Relaxed structures from a DFT study of Cd at the Σ5 (210)[001] symmetric tilt grain boundary in fcc Al

They can include metastable forms and reference structures, such as a clean host or a free molecule. Learned potentials proposed many of the starting structures, and made any amorphous part.

A periodic cell (Al159Cd), relaxed in r2SCAN with the first 25 atoms held:
160
Lattice="9.9866 4.4662 0 0 8.9323 0 0 0 29.5646" pbc="T T T"
Al 1.997 0.936 0
Al 0 5.402 0
Al 3.995 5.402 0
Al 7.989 5.402 0
Al 5.992 9.868 0
Al 1.997 3.582 1.27
Al 5.992 3.583 1.27
Al 0 8.049 1.27
Al 3.995 8.049 1.27
Al 7.989 8.049 1.27
Al 0 1.785 1.966
Al 1.997 6.252 1.966
Al 5.992 6.252 1.966
Al 3.995 10.718 1.966
Al 7.989 10.718 1.966
Al 0 1.785 27.598
Al 1.997 6.252 27.598
Al 5.992 6.252 27.598
Al 3.995 10.718 27.598
Al 7.989 10.718 27.598
Al 1.997 3.582 28.295
Al 5.992 3.583 28.295
Al 0 8.049 28.295
Al 3.995 8.049 28.295
Al 7.989 8.049 28.295
Al 0.001 4.484 2.9
Al 3.995 4.484 2.9
Al 7.99 4.484 2.901
Al 5.992 8.95 2.9
Al 1.999 8.951 2.902
Al 1.996 2.662 3.843
Al 0 7.128 3.842
Al 3.993 7.127 3.842
Al 7.987 7.128 3.841
Al 5.99 11.593 3.841
Al 1.995 5.353 4.695
Al 5.989 5.354 4.694
Al 9.985 5.354 4.697
Al 3.992 9.82 4.696
Al 7.989 9.819 4.694
Al 0.002 3.564 5.592
Al 3.994 3.564 5.593
Al 1.998 8.032 5.595
Al 5.991 8.03 5.592
Al 7.991 12.497 5.593
Al 1.998 1.762 6.495
Al 0.001 6.23 6.49
Al 3.994 6.23 6.489
Al 7.991 6.23 6.485
Al 5.993 10.695 6.486
Al 1.998 4.44 7.385
Al 5.994 4.439 7.378
Al 0.005 8.907 7.39
Al 3.994 8.906 7.391
Al 7.991 8.904 7.38
Al 0.003 2.649 8.277
Al 3.999 2.648 8.28
Al 2.001 7.119 8.284
Al 5.995 7.117 8.28
Al 7.994 11.581 8.28
Al 0 5.316 9.169
Al 4.003 5.317 9.17
Al 7.993 5.314 9.169
Al 2.001 9.781 9.194
Al 5.998 9.78 9.167
Al 2.003 3.527 10.063
Al 5.994 3.524 10.064
Al 0.007 7.989 10.079
Al 4.001 7.988 10.08
Al 8 7.987 10.062
Al 2.003 6.211 10.93
Al 6.005 6.217 10.927
Al 9.978 6.212 10.933
Al 4.016 10.677 10.937
Al 7.987 10.685 10.929
Al 7.97 4.394 11.846
Al 6.02 8.858 11.85
Al 4.014 4.417 11.865
Al 2.004 8.833 11.902
Al 9.975 8.878 11.868
Al 4.022 7.09 12.812
Al 7.994 7.106 12.81
Al 5.995 11.573 12.815
Al 9.968 11.553 12.808
Cd 2 2.613 13.011
Al 9.91 5.237 13.523
Al 6.013 5.305 13.518
Al 2.001 5.371 13.525
Al 4.083 9.711 13.524
Al 7.98 9.771 13.519
Al 2.006 7.989 14.8
Al 6.02 7.954 14.798
Al 7.974 12.421 14.802
Al 4.086 3.553 14.862
Al 9.903 8.029 14.863
Al 1.994 5.361 16.071
Al 6.005 5.357 16.074
Al 9.98 5.365 16.063
Al 3.991 9.833 16.064
Al 7.969 9.824 16.074
Al 1.998 2.695 16.763
Al 6.001 2.685 16.8
Al 4 7.154 16.768
Al 7.982 7.152 16.797
Al 9.984 11.621 16.771
Al 3.997 4.46 17.712
Al 7.995 4.452 17.71
Al 1.996 8.925 17.701
Al 5.985 8.919 17.71
Al 9.983 8.929 17.713
Al 0.004 1.806 18.644
Al 3.991 1.806 18.644
Al 1.997 6.274 18.64
Al 5.988 6.267 18.649
Al 7.992 10.736 18.65
Al 1.999 3.576 19.497
Al 5.994 3.574 19.508
Al 0.005 8.04 19.502
Al 3.992 8.04 19.501
Al 7.99 8.041 19.508
Al 0.005 5.359 20.399
Al 3.995 5.358 20.398
Al 7.992 5.356 20.395
Al 2 9.824 20.396
Al 5.993 9.823 20.396
Al 0.001 2.686 21.291
Al 3.995 2.686 21.291
Al 1.998 7.154 21.292
Al 5.991 7.153 21.292
Al 7.99 11.619 21.293
Al 1.996 4.469 22.187
Al 5.992 4.47 22.188
Al 9.985 4.47 22.186
Al 3.994 8.937 22.186
Al 7.989 8.937 22.188
Al 1.996 1.787 23.081
Al 3.993 6.253 23.081
Al 7.989 6.253 23.08
Al 5.991 10.719 23.081
Al 9.985 10.719 23.082
Al 3.991 3.583 23.977
Al 7.986 3.583 23.977
Al 1.994 8.049 23.976
Al 5.989 8.05 23.977
Al 9.984 8.047 23.978
Al 1.994 5.365 24.87
Al 5.99 5.366 24.871
Al 9.984 5.366 24.869
Al 3.992 9.832 24.869
Al 7.987 9.833 24.872
Al 1.998 2.668 25.727
Al 0 7.134 25.727
Al 3.993 7.134 25.727
Al 7.991 7.134 25.727
Al 5.991 11.601 25.727
Al 3.993 4.485 26.664
Al 7.989 4.486 26.664
Al 1.996 8.952 26.664
Al 5.991 8.952 26.663
Al 9.985 8.95 26.663

A periodic cell (Al160Cd), relaxed in r2SCAN with the first 25 atoms held:
161
Lattice="9.9866 4.4662 0 0 8.9323 0 0 0 29.5646" pbc="T T T"
Al 1.997 0.936 0
Al 0 5.402 0
Al 3.995 5.402 0
Al 7.989 5.402 0
Al 5.992 9.868 0
Al 1.997 3.582 1.27
Al 5.992 3.583 1.27
Al 0 8.049 1.27
Al 3.995 8.049 1.27
Al 7.989 8.049 1.27
Al 0 1.785 1.966
Al 1.997 6.252 1.966
Al 5.992 6.252 1.966
Al 3.995 10.718 1.966
Al 7.989 10.718 1.966
Al 0 1.785 27.598
Al 1.997 6.252 27.598
Al 5.992 6.252 27.598
Al 3.995 10.718 27.598
Al 7.989 10.718 27.598
Al 1.997 3.582 28.295
Al 5.992 3.583 28.295
Al 0 8.049 28.295
Al 3.995 8.049 28.295
Al 7.989 8.049 28.295
Al 0.002 4.486 2.888
Al 3.996 4.487 2.886
Al 7.99 4.484 2.887
Al 1.998 8.95 2.885
Al 5.993 8.95 2.886
Al 1.997 2.664 3.827
Al 3.995 7.127 3.824
Al 7.986 7.129 3.827
Al 5.991 11.594 3.827
Al 9.985 11.593 3.828
Al 1.995 5.354 4.677
Al 5.991 5.354 4.675
Al 9.984 5.358 4.669
Al 3.992 9.819 4.677
Al 7.99 9.82 4.678
Al 0.002 3.566 5.571
Al 3.996 3.566 5.567
Al 1.999 8.031 5.565
Al 5.991 8.032 5.57
Al 7.99 12.499 5.565
Al 2 1.766 6.461
Al 0.003 6.229 6.46
Al 4 6.231 6.455
Al 7.99 6.233 6.463
Al 5.994 10.695 6.455
Al 5.998 4.441 7.349
Al 0.003 8.915 7.331
Al 3.994 8.904 7.348
Al 1.998 4.439 7.351
Al 7.996 8.907 7.351
Al 0.003 2.648 8.249
Al 4 2.653 8.239
Al 2.005 7.115 8.23
Al 5.996 7.117 8.24
Al 7.989 11.582 8.23
Al 0.006 5.315 9.136
Al 4.007 5.315 9.117
Al 7.992 5.326 9.133
Al 2.007 9.788 9.132
Al 5.99 9.778 9.118
Al 2.003 3.529 10.029
Al 6.009 3.525 10.018
Al 0.009 8.02 9.951
Al 3.994 7.987 10.017
Al 8 7.994 10.028
Al 0.005 1.747 10.909
Al 2.032 6.208 10.868
Al 5.993 6.219 10.881
Al 4.009 10.686 10.882
Al 7.968 10.675 10.87
Al 0.002 4.407 11.849
Al 4.043 4.403 11.784
Al 7.972 4.408 11.822
Al 2.027 8.87 11.824
Al 5.955 8.864 11.784
Al 0.009 7.12 12.501
Al 2.035 2.62 12.714
Al 7.965 7.089 12.716
Al 4.017 7.128 12.768
Al 5.98 11.598 12.766
Al 0.011 0.709 13.485
Al 2.163 5.284 13.465
Al 5.988 5.324 13.501
Al 7.837 9.748 13.467
Al 4.019 9.791 13.501
Cd 0.011 3.246 14.777
Al 4.009 3.487 14.787
Al 7.912 3.539 14.799
Al 0.005 6.047 14.792
Al 2.098 8 14.793
Al 5.998 7.953 14.781
Al 0.005 0.738 16.092
Al 2.173 5.309 16.107
Al 5.977 5.349 16.076
Al 4.006 9.819 16.074
Al 7.819 9.78 16.105
Al 5.978 2.693 16.821
Al 4.019 7.158 16.815
Al 2.035 2.651 16.865
Al 7.963 7.117 16.86
Al 0.002 7.151 17.069
Al 0.005 4.44 17.718
Al 4.043 4.433 17.801
Al 7.97 4.437 17.756
Al 2.022 8.902 17.757
Al 5.95 8.899 17.796
Al 0.003 1.778 18.664
Al 2.027 6.236 18.704
Al 5.99 6.248 18.693
Al 4.002 10.714 18.695
Al 7.966 10.704 18.704
Al 1.997 3.555 19.546
Al 7.997 8.023 19.547
Al 6.005 3.548 19.561
Al 0.003 8.044 19.623
Al 3.988 8.015 19.562
Al 0.007 5.335 20.432
Al 7.99 5.347 20.439
Al 2.004 9.814 20.441
Al 4.005 5.335 20.456
Al 5.989 9.801 20.455
Al 0.003 2.667 21.322
Al 3.998 2.671 21.332
Al 2.002 7.132 21.341
Al 5.995 7.136 21.33
Al 7.989 11.598 21.341
Al 1.996 4.453 22.22
Al 5.996 4.452 22.222
Al 0.002 8.928 22.24
Al 3.992 8.923 22.224
Al 7.994 8.921 22.22
Al 1.997 1.775 23.11
Al 0 6.239 23.109
Al 3.997 6.24 23.115
Al 7.989 6.242 23.109
Al 5.991 10.707 23.117
Al 3.994 3.572 24.003
Al 7.987 3.572 24.006
Al 1.994 8.038 24.005
Al 5.991 8.04 24.002
Al 9.984 8.037 24.002
Al 1.995 5.358 24.89
Al 5.992 5.355 24.893
Al 9.985 5.36 24.898
Al 3.991 9.823 24.89
Al 7.989 9.824 24.889
Al 2 2.662 25.742
Al 0 7.128 25.74
Al 3.996 7.127 25.743
Al 7.99 7.128 25.742
Al 5.991 11.594 25.742
Al 3.994 4.483 26.676
Al 7.988 4.483 26.678
Al 5.991 8.95 26.678
Al 9.985 8.949 26.676
Al 1.998 8.951 26.68

A periodic cell (Al159Cd), relaxed in r2SCAN with the first 25 atoms held:
160
Lattice="9.9866 4.4662 0 0 8.9323 0 0 0 29.5646" pbc="T T T"
Al 1.997 0.936 0
Al 0 5.402 0
Al 3.995 5.402 0
Al 7.989 5.402 0
Al 5.992 9.868 0
Al 1.997 3.582 1.27
Al 5.992 3.583 1.27
Al 0 8.049 1.27
Al 3.995 8.049 1.27
Al 7.989 8.049 1.27
Al 0 1.785 1.966
Al 1.997 6.252 1.966
Al 5.992 6.252 1.966
Al 3.995 10.718 1.966
Al 7.989 10.718 1.966
Al 0 1.785 27.598
Al 1.997 6.252 27.598
Al 5.992 6.252 27.598
Al 3.995 10.718 27.598
Al 7.989 10.718 27.598
Al 1.997 3.582 28.295
Al 5.992 3.583 28.295
Al 0 8.049 28.295
Al 3.995 8.049 28.295
Al 7.989 8.049 28.295
Al 0.002 4.489 2.899
Al 3.994 4.489 2.898
Al 7.991 4.489 2.9
Al 1.998 8.956 2.899
Al 5.992 8.956 2.898
Al 1.994 2.669 3.842
Al 3.992 7.136 3.839
Al 7.989 7.136 3.843
Al 5.992 11.6 3.838
Al 9.985 11.602 3.839
Al 1.994 5.364 4.693
Al 5.99 5.366 4.691
Al 9.985 5.366 4.698
Al 3.991 9.832 4.692
Al 7.987 9.831 4.693
Al -0.001 3.58 5.597
Al 3.995 3.578 5.589
Al 7.99 3.58 5.591
Al 1.996 8.048 5.592
Al 5.993 8.046 5.589
Al 1.997 1.78 6.494
Al 0 6.249 6.484
Al 3.995 6.249 6.482
Al 7.992 6.247 6.494
Al 5.995 10.713 6.482
Al 2.003 4.461 7.383
Al 5.994 4.46 7.379
Al 0.004 8.928 7.393
Al 3.996 8.928 7.378
Al 7.988 8.927 7.382
Al 0.002 2.673 8.285
Al 4.001 2.671 8.277
Al 2.005 7.145 8.277
Al 5.993 7.137 8.277
Al 7.99 11.609 8.275
Al 0.004 5.355 9.149
Al 4 5.348 9.166
Al 7.991 5.337 9.182
Al 2.004 9.802 9.181
Al 5.995 9.812 9.167
Al 2.021 3.546 10.061
Al 5.988 3.566 10.067
Al 0.006 8.011 10.091
Al 4.011 8.031 10.067
Al 7.979 8.014 10.056
Al 0.007 1.75 10.931
Al 2.039 6.284 10.926
Al 5.998 6.251 10.937
Al 3.999 10.716 10.939
Al 7.958 10.749 10.93
Al 3.995 4.442 11.854
Al 7.985 4.443 11.897
Al 2.008 8.91 11.897
Al 5.999 8.906 11.852
Cd 0.001 4.443 11.964
Al 5.965 2.693 12.8
Al 4.024 7.158 12.798
Al 2.061 2.652 12.876
Al 7.932 7.116 12.879
Al 9.986 11.653 12.876
Al 0.006 0.91 13.533
Al 5.959 5.327 13.531
Al 4.037 9.79 13.531
Al 2.098 5.383 13.553
Al 7.892 9.855 13.555
Al 4.014 3.501 14.825
Al 2.015 7.985 14.808
Al 5.985 7.966 14.823
Al 7.984 12.459 14.809
Al 0.014 3.465 14.886
Al 1.982 5.308 16.088
Al 5.988 5.317 16.079
Al 9.983 5.303 16.085
Al 3.993 9.784 16.08
Al 8.001 9.772 16.087
Al 2.006 2.642 16.791
Al 0.002 7.113 16.775
Al 3.992 7.113 16.778
Al 7.987 7.107 16.789
Al 6 11.58 16.78
Al 0.001 4.416 17.733
Al 3.995 4.417 17.713
Al 7.988 4.415 17.716
Al 1.999 8.881 17.716
Al 5.993 8.883 17.712
Al 7.991 10.704 18.65
Al 0.001 1.769 18.654
Al 1.997 6.236 18.65
Al 5.991 6.236 18.651
Al 3.999 10.702 18.652
Al 2.002 3.541 19.51
Al 5.995 3.543 19.509
Al 0.002 8.007 19.506
Al 3.997 8.007 19.508
Al 7.99 8.007 19.511
Al 0.003 5.329 20.406
Al 3.997 5.329 20.401
Al 7.991 5.328 20.401
Al 2.002 9.795 20.401
Al 5.996 9.795 20.401
Al 0.001 2.66 21.297
Al 3.996 2.662 21.297
Al 1.999 7.128 21.295
Al 5.993 7.126 21.296
Al 7.99 11.594 21.296
Al 1.998 4.447 22.191
Al 5.992 4.449 22.191
Al 0 8.915 22.19
Al 3.996 8.915 22.189
Al 7.99 8.914 22.191
Al 1.997 1.769 23.084
Al 3.995 6.234 23.083
Al 7.988 6.235 23.085
Al 5.992 10.701 23.085
Al 9.986 10.701 23.086
Al 3.992 3.568 23.979
Al 1.995 8.034 23.978
Al 5.991 8.034 23.98
Al 9.983 8.033 23.98
Al 7.986 12.5 23.98
Al 1.996 5.355 24.872
Al 5.989 5.355 24.872
Al 9.985 5.354 24.872
Al 3.993 9.822 24.873
Al 7.987 9.82 24.873
Al 1.998 2.66 25.728
Al 0 7.126 25.729
Al 3.995 7.125 25.729
Al 7.99 7.126 25.728
Al 5.992 11.592 25.729
Al 3.993 4.481 26.664
Al 7.989 4.481 26.665
Al 1.996 8.947 26.665
Al 5.992 8.947 26.665
Al 9.986 8.947 26.665

A periodic cell (Al159Cd), relaxed in r2SCAN with the first 25 atoms held:
160
Lattice="9.9866 4.4662 0 0 8.9323 0 0 0 29.5646" pbc="T T T"
Al 1.997 0.936 0
Al 0 5.402 0
Al 3.995 5.402 0
Al 7.989 5.402 0
Al 5.992 9.868 0
Al 1.997 3.582 1.27
Al 5.992 3.583 1.27
Al 0 8.049 1.27
Al 3.995 8.049 1.27
Al 7.989 8.049 1.27
Al 0 1.785 1.966
Al 1.997 6.252 1.966
Al 5.992 6.252 1.966
Al 3.995 10.718 1.966
Al 7.989 10.718 1.966
Al 0 1.785 27.598
Al 1.997 6.252 27.598
Al 5.992 6.252 27.598
Al 3.995 10.718 27.598
Al 7.989 10.718 27.598
Al 1.997 3.582 28.295
Al 5.992 3.583 28.295
Al 0 8.049 28.295
Al 3.995 8.049 28.295
Al 7.989 8.049 28.295
Al 0.001 4.488 2.896
Al 3.995 4.488 2.897
Al 7.991 4.486 2.901
Al 1.998 8.951 2.901
Al 5.994 8.952 2.897
Al 1.996 2.664 3.839
Al -0.001 7.132 3.842
Al 3.992 7.132 3.839
Al 7.987 7.131 3.839
Al 5.991 11.599 3.84
Al 1.996 5.362 4.695
Al 5.989 5.36 4.691
Al 9.984 5.359 4.699
Al 3.994 9.825 4.692
Al 7.986 9.827 4.694
Al 0 3.577 5.582
Al 3.993 3.572 5.59
Al 7.991 3.573 5.598
Al 1.996 8.038 5.596
Al 5.995 8.037 5.59
Al 2.005 1.771 6.486
Al 0.001 6.24 6.496
Al 3.997 6.24 6.485
Al 7.987 6.238 6.487
Al 5.992 10.704 6.488
Al 5.987 4.446 7.381
Al 2.006 4.454 7.384
Al 0.002 8.915 7.391
Al 4.003 8.913 7.378
Al 7.985 8.919 7.383
Al 0.005 2.676 8.236
Al 4 2.668 8.284
Al 2.007 7.123 8.286
Al 5.995 7.13 8.283
Al 7.987 11.59 8.287
Al 0.004 5.321 9.181
Al 4.016 5.34 9.18
Al 7.961 5.315 9.157
Al 2.037 9.782 9.16
Al 5.979 9.808 9.181
Al 5.991 3.542 10.086
Al 2.042 3.579 10.067
Al 0.009 7.969 10.076
Al 4.01 8.007 10.089
Al 7.957 8.042 10.075
Cd 0.006 1.793 10.947
Al 2.015 6.242 10.942
Al 7.984 10.707 10.943
Al 6.007 6.238 10.953
Al 3.991 10.707 10.955
Al 4 4.425 11.888
Al 7.963 4.391 11.925
Al 0.002 4.477 11.912
Al 2.032 8.861 11.92
Al 5.995 8.893 11.886
Al 0.004 7.136 12.837
Al 4.017 7.12 12.829
Al 5.978 11.587 12.835
Al 2.032 2.671 12.91
Al 7.958 7.138 12.902
Al 2.014 5.345 13.53
Al 5.982 5.319 13.537
Al 4.014 9.787 13.537
Al 7.983 9.816 13.532
Al 0.005 0.851 13.572
Al 0.007 3.513 14.811
Al 4.019 3.515 14.822
Al 2.014 7.979 14.813
Al 5.984 7.981 14.822
Al 7.987 12.443 14.814
Al 1.991 5.332 16.076
Al 5.991 5.332 16.08
Al 9.982 5.331 16.103
Al 3.99 9.8 16.08
Al 7.987 9.797 16.077
Al 1.999 2.665 16.772
Al 0 7.129 16.775
Al 3.996 7.128 16.778
Al 7.989 7.132 16.775
Al 5.994 11.593 16.778
Al -0.001 4.431 17.71
Al 3.993 4.432 17.711
Al 7.986 4.431 17.718
Al 1.999 8.899 17.717
Al 5.992 8.9 17.712
Al 3.995 1.786 18.648
Al 1.996 6.251 18.647
Al 5.991 6.251 18.649
Al 7.99 10.717 18.648
Al 9.985 6.254 18.657
Al 1.999 3.556 19.503
Al 5.992 3.554 19.506
Al 0.001 8.021 19.507
Al 3.997 8.021 19.507
Al 7.99 8.022 19.507
Al 0.002 5.34 20.398
Al 3.996 5.341 20.398
Al 7.99 5.341 20.401
Al 2 9.806 20.401
Al 5.994 9.808 20.4
Al -0.001 2.672 21.297
Al 3.995 2.672 21.295
Al 1.998 7.139 21.293
Al 5.993 7.138 21.294
Al 7.989 11.604 21.294
Al 1.996 4.457 22.188
Al 5.992 4.457 22.189
Al 3.995 8.924 22.189
Al 7.988 8.923 22.189
Al 9.985 13.389 22.189
Al 1.996 1.776 23.083
Al 3.994 6.243 23.082
Al 7.987 6.242 23.084
Al 5.991 10.709 23.083
Al 9.985 10.708 23.082
Al 3.991 3.573 23.977
Al 7.986 3.574 23.978
Al 1.994 8.04 23.977
Al 5.989 8.04 23.978
Al 9.983 8.04 23.98
Al 1.994 5.359 24.871
Al 5.989 5.359 24.872
Al 9.984 5.359 24.871
Al 3.992 9.826 24.871
Al 7.986 9.826 24.872
Al 1.998 2.663 25.727
Al 0 7.129 25.727
Al 3.995 7.13 25.728
Al 7.989 7.129 25.727
Al 5.992 11.596 25.727
Al 3.993 4.483 26.665
Al 7.988 4.483 26.664
Al 5.991 8.948 26.664
Al 9.985 8.949 26.664
Al 1.997 8.95 26.664

A slab (Al159Cd), relaxed in r2SCAN with the first 25 atoms held:
160
Lattice="9.9866 4.4662 0 0 8.9323 0 0 0 40.95" pbc="T T F"
Al 3.992 1.818 18.054
Al 1.994 6.284 18.054
Al 5.989 6.284 18.054
Al 9.984 6.283 18.054
Al 7.986 10.75 18.054
Al 1.994 3.62 18.771
Al 5.989 3.62 18.771
Al 3.992 8.086 18.771
Al 7.986 8.086 18.771
Al 9.984 12.552 18.771
Al 1.994 0.985 20.053
Al 3.992 5.451 20.053
Al 7.986 5.451 20.053
Al 5.989 9.917 20.053
Al 9.984 9.917 20.053
Al 1.994 3.634 21.32
Al 5.989 3.634 21.32
Al 3.992 8.1 21.32
Al 7.986 8.1 21.32
Al 9.984 12.566 21.32
Al 3.992 1.835 22.014
Al 1.994 6.3 22.014
Al 5.989 6.3 22.014
Al 9.984 6.3 22.014
Al 7.986 10.767 22.014
Cd 0 3.605 5.402
Al 1.973 5.409 6.429
Al 8.014 9.873 6.429
Al 0.004 0.952 6.46
Al 5.971 5.399 6.476
Al 4.015 9.864 6.476
Al 6.002 2.731 7.149
Al 3.993 7.196 7.148
Al 2.073 2.711 7.236
Al 0.005 7.233 7.18
Al 7.919 7.177 7.237
Al 3.979 4.488 8.145
Al 6.008 8.953 8.145
Al 7.98 4.498 8.154
Al 2.006 8.962 8.157
Al 0 4.513 8.252
Al 2.005 6.293 9.044
Al 7.983 10.76 9.041
Al -0.001 1.832 9.051
Al 4.023 1.813 9.073
Al 5.964 6.277 9.074
Al 5.989 3.57 9.948
Al 3.997 8.037 9.949
Al 9.985 12.502 9.934
Al 2.007 3.561 9.969
Al 7.98 8.027 9.969
Al 3.988 5.348 10.842
Al 7.989 5.352 10.837
Al 1.999 9.82 10.837
Al 6.001 9.814 10.84
Al 0.001 5.369 10.863
Al 0.002 2.674 11.739
Al 3.999 2.674 11.746
Al 2.004 7.144 11.728
Al 5.99 7.139 11.746
Al 7.987 11.611 11.726
Al 1.998 4.471 12.64
Al 5.991 4.466 12.635
Al 9.985 4.472 12.628
Al 3.994 8.935 12.635
Al 7.987 8.938 12.639
Al 1.995 1.796 13.542
Al 3.99 6.264 13.538
Al 7.986 6.263 13.54
Al 5.992 10.729 13.537
Al 9.983 10.738 13.541
Al 3.994 3.599 14.441
Al 7.984 3.6 14.436
Al 1.998 8.065 14.437
Al 5.988 8.066 14.441
Al 9.983 8.066 14.432
Al 1.995 5.392 15.329
Al 5.987 5.391 15.328
Al 9.984 5.392 15.326
Al 3.994 9.858 15.328
Al 7.986 9.859 15.329
Al 1.995 2.698 16.186
Al 5.992 2.698 16.188
Al 3.992 7.164 16.187
Al 7.989 7.166 16.183
Al 9.985 11.634 16.187
Al 3.991 4.518 17.132
Al 7.985 4.516 17.13
Al 1.995 8.982 17.128
Al 5.991 8.984 17.13
Al 9.984 8.983 17.128
Al 3.991 4.535 22.957
Al 7.986 4.532 22.958
Al 1.995 9.001 22.954
Al 5.99 8.999 22.956
Al 9.982 8.999 22.956
Al 1.997 2.712 23.896
Al 5.987 2.715 23.896
Al 3.995 7.181 23.894
Al 7.985 7.178 23.894
Al 9.985 11.644 23.899
Al 1.992 5.41 24.753
Al 5.984 5.407 24.751
Al 9.981 5.408 24.752
Al 3.987 9.874 24.756
Al 7.983 9.874 24.756
Al 7.987 3.616 25.645
Al 1.991 8.085 25.644
Al 9.983 8.084 25.649
Al 3.986 3.616 25.655
Al 5.99 8.085 25.654
Al 1.992 1.817 26.547
Al 3.994 6.283 26.542
Al 7.988 6.282 26.545
Al 5.989 10.748 26.539
Al 9.985 10.742 26.551
Al 1.989 4.486 27.448
Al 5.987 4.488 27.432
Al 9.982 4.491 27.438
Al 3.987 8.955 27.435
Al 7.989 8.955 27.45
Al 3.986 2.69 28.349
Al 1.988 7.159 28.334
Al 5.993 7.159 28.348
Al 7.991 11.623 28.331
Al 9.984 7.164 28.353
Al 1.991 0.903 29.23
Al 3.996 5.367 29.226
Al 7.986 5.371 29.231
Al 5.979 9.835 29.222
Al 9.983 9.816 29.272
Al 1.99 3.581 30.148
Al 5.988 3.571 30.117
Al 3.988 8.036 30.116
Al 7.989 8.043 30.147
Al 9.983 12.512 30.121
Al 3.965 1.799 31.037
Al 1.981 6.266 31.009
Al 6.008 6.266 31.037
Al 9.98 6.272 31.033
Al 7.99 10.734 31.01
Al 4.002 4.524 31.883
Al 7.977 4.51 31.892
Al 1.995 8.974 31.896
Al 5.967 8.987 31.884
Al 9.976 8.97 32.046
Al 5.959 2.728 32.782
Al 4.01 7.194 32.776
Al 9.979 11.632 32.819
Al 1.937 2.73 32.869
Al 8.034 7.197 32.872
Al 9.979 5.352 33.74
Al 2.054 5.45 33.715
Al 7.913 9.917 33.711
Al 5.999 5.441 33.807
Al 3.972 9.908 33.807
Al 3.98 3.65 34.477
Al 7.958 3.625 34.482
Al 2.019 8.084 34.479
Al 5.99 8.118 34.477

A slab (Al160Cd), relaxed in r2SCAN with the first 25 atoms held:
161
Lattice="9.9866 4.4662 0 0 8.9323 0 0 0 40.95" pbc="T T F"
Al 3.992 1.818 18.054
Al 1.994 6.284 18.054
Al 5.989 6.284 18.054
Al 9.984 6.283 18.054
Al 7.986 10.75 18.054
Al 1.994 3.62 18.771
Al 5.989 3.62 18.771
Al 3.992 8.086 18.771
Al 7.986 8.086 18.771
Al 9.984 12.552 18.771
Al 1.994 0.985 20.053
Al 3.992 5.451 20.053
Al 7.986 5.451 20.053
Al 5.989 9.917 20.053
Al 9.984 9.917 20.053
Al 1.994 3.634 21.32
Al 5.989 3.634 21.32
Al 3.992 8.1 21.32
Al 7.986 8.1 21.32
Al 9.984 12.566 21.32
Al 3.992 1.835 22.014
Al 1.994 6.3 22.014
Al 5.989 6.3 22.014
Al 9.984 6.3 22.014
Al 7.986 10.767 22.014
Al -0.001 0.953 6.476
Al 1.997 5.42 6.48
Al 5.992 5.42 6.48
Al 3.994 9.887 6.479
Al 7.99 9.887 6.479
Al 2 2.747 7.154
Al 5.995 2.747 7.156
Al 0.004 7.214 7.155
Al 3.997 7.213 7.159
Al 7.993 7.213 7.156
Al -0.001 4.501 8.162
Al 3.994 4.501 8.164
Al 7.989 4.501 8.162
Al 1.996 8.968 8.162
Al 5.991 8.967 8.162
Al 3.993 1.833 9.058
Al 1.996 6.3 9.059
Al 5.991 6.299 9.059
Al 9.986 6.299 9.056
Al 7.989 10.766 9.058
Al 1.995 3.572 9.944
Al 5.991 3.572 9.945
Al 3.993 8.039 9.945
Al 7.988 8.038 9.945
Al 9.985 12.505 9.944
Al 0.001 5.355 10.843
Al 3.995 5.354 10.845
Al 7.991 5.354 10.843
Al 1.997 9.82 10.843
Al 5.993 9.82 10.843
Al 0.001 2.675 11.734
Al 3.996 2.674 11.734
Al 1.999 7.141 11.734
Al 5.993 7.141 11.734
Al 7.99 11.607 11.734
Al 1.996 4.466 12.632
Al 5.99 4.467 12.634
Al 9.985 4.467 12.632
Al 3.993 8.932 12.632
Al 7.988 8.932 12.632
Al 1.993 1.797 13.537
Al 3.99 6.264 13.538
Al 7.985 6.264 13.537
Al 5.988 10.729 13.537
Al 9.982 10.729 13.536
Al 3.991 3.597 14.437
Al 7.986 3.597 14.437
Al 1.994 8.064 14.437
Al 5.989 8.064 14.437
Al 9.983 8.063 14.437
Al 1.994 5.391 15.327
Al 5.989 5.391 15.328
Al 9.984 5.391 15.328
Al 3.992 9.857 15.327
Al 7.986 9.857 15.328
Al 1.996 2.699 16.186
Al 5.989 2.698 16.187
Al 3.992 7.165 16.187
Al 7.987 7.165 16.186
Al 9.984 11.631 16.187
Al 3.991 4.516 17.129
Al 7.986 4.516 17.13
Al 1.995 8.982 17.13
Al 5.988 8.982 17.13
Al 9.983 8.982 17.13
Al 3.992 4.532 22.957
Al 7.988 4.534 22.958
Al 1.995 9.002 22.958
Al 5.987 9 22.958
Al 9.983 8.998 22.957
Al 1.996 2.711 23.896
Al 5.988 2.711 23.893
Al 3.992 7.179 23.896
Al 7.988 7.178 23.893
Al 9.985 11.645 23.896
Al 1.991 5.409 24.754
Al 5.985 5.408 24.754
Al 9.981 5.408 24.757
Al 3.988 9.873 24.757
Al 7.984 9.873 24.754
Al 3.989 3.618 25.65
Al 7.983 3.618 25.652
Al 1.993 8.083 25.654
Al 5.99 8.083 25.652
Al 9.982 8.083 25.652
Al 3.996 6.281 26.548
Al 7.988 6.281 26.544
Al 5.993 10.747 26.544
Al 9.983 10.748 26.547
Al 1.996 1.815 26.551
Al 1.992 4.494 27.436
Al 5.987 4.487 27.439
Al 9.982 4.486 27.436
Al 7.987 8.95 27.441
Al 3.991 8.952 27.436
Al 3.992 2.695 28.337
Al 1.994 7.162 28.348
Al 5.989 7.159 28.343
Al 9.981 7.163 28.34
Al 7.986 11.622 28.343
Al 1.994 0.895 29.233
Al 3.994 5.364 29.245
Al 7.983 5.362 29.226
Al 5.991 9.827 29.226
Al 9.98 9.829 29.244
Al 1.993 3.59 30.115
Al 5.981 3.569 30.134
Al 3.992 8.039 30.14
Al 7.994 8.035 30.136
Al 9.983 12.505 30.136
Al 9.972 6.248 31.01
Al 1.991 6.255 31.042
Al 5.989 6.258 31.027
Al 3.998 10.713 31.006
Al 7.98 10.722 31.027
Al 3.994 4.512 31.935
Al 7.953 4.499 31.902
Al 1.99 8.983 31.926
Al 6.014 8.964 31.902
Al 9.973 8.979 31.936
Al 1.991 2.732 32.728
Al 5.969 2.708 32.828
Al 3.995 7.184 32.819
Al 8.001 7.175 32.832
Al 9.97 11.651 32.82
Al 9.906 5.397 33.744
Al 4.057 9.863 33.736
Al 5.976 5.416 33.827
Al 1.99 5.453 33.796
Al 7.989 9.882 33.826
Al 3.962 3.622 34.549
Al 7.96 3.614 34.499
Al 1.994 8.101 34.519
Al 6.006 8.082 34.501
Al 0.026 3.62 34.552
Cd 1.991 1.812 35.583
